Monoclinic AgBi2PO6 from first principles

AgBi2PO6 was built from CuBi3O6 (P-1; itself a constructed crystal) by replacing Cu by Ag, then replacing 33.3% of the Bi by P in an ordered pattern.

We optimised the atoms and lattice with plane-wave HSE06 in our DFT code, keeping the symmetry. We then ran TASK (VASP) on the result. For comparison we relaxed it with r2SCAN (our DFT code).

Computing times, on virtual CPUs of a shared AMD EPYC server
Method | k-points | One run
HSE06 (our DFT code) | 7×5×4 | 94 s on 2 CPUs
r2SCAN (our DFT code) | 7×5×4 | 54 s on 1 CPU
TASK (VASP) | 7×5×4 | not given
mBJ (VASP) | 7×5×4 | not given
DD-RSH-CAM (our DFT code) | 4×3×2 | 52 s on 1 CPU
One run is the wall time to compute the 10-atom cell from scratch, at fixed geometry with those k-points, plus any analysis of its bands, orbitals and charges, which differs between methods. One run of DD-RSH-CAM (our DFT code) leaves out the run for its permittivity.

A machine-learned potential finds that this structure, once disturbed, distorts and gains at least 553 meV per atom. Spin-orbit coupling is left out of the properties listed below, though the crystal holds Bi. The formation energy's elemental references include orthorhombic P. TASK is a meta-GGA for band gaps, whose exchange depends strongly on the kinetic energy density, with LDA correlation.

{"space_group": "P2/m (No. 10)", "abc_angstrom": [3.929, 5.399, 6.647], "angles": [90, 95.66, 90], "sites": [["O", "4o", 0.0413, 0.2336, 0.2739], ["O", "2j", 0.5, 0.2494, 0], ["Ag", "1c", 0, 0, 0.5], ["P", "1a", 0, 0, 0], ["Bi", "2n", 0.5697, 0.5, 0.2542]]}

At 0 K, HSE06 finds it unstable, with imaginary vibration at the zone centre (down to 384i cm⁻¹).

Band gap (eV): HSE06 gives 1.20, r2SCAN gives 0.45, TASK gives 0.33
Formation energy (eV/atom): HSE06 gives −0.369, r2SCAN gives −0.580
Volume per atom (Å³): HSE06 gives 14.03, r2SCAN gives 14.15
Harmonic-mean electron mass (m_e): r2SCAN gives 1.577, TASK gives 1.584

In HSE06 the gap is indirect. PBEsol+D3(BJ) in the program VASP disagrees on the formation energy, giving −0.726 eV/atom. The machine-learned potential SevenNet-l3i5 has no result, as it relaxes the crystal to another structure.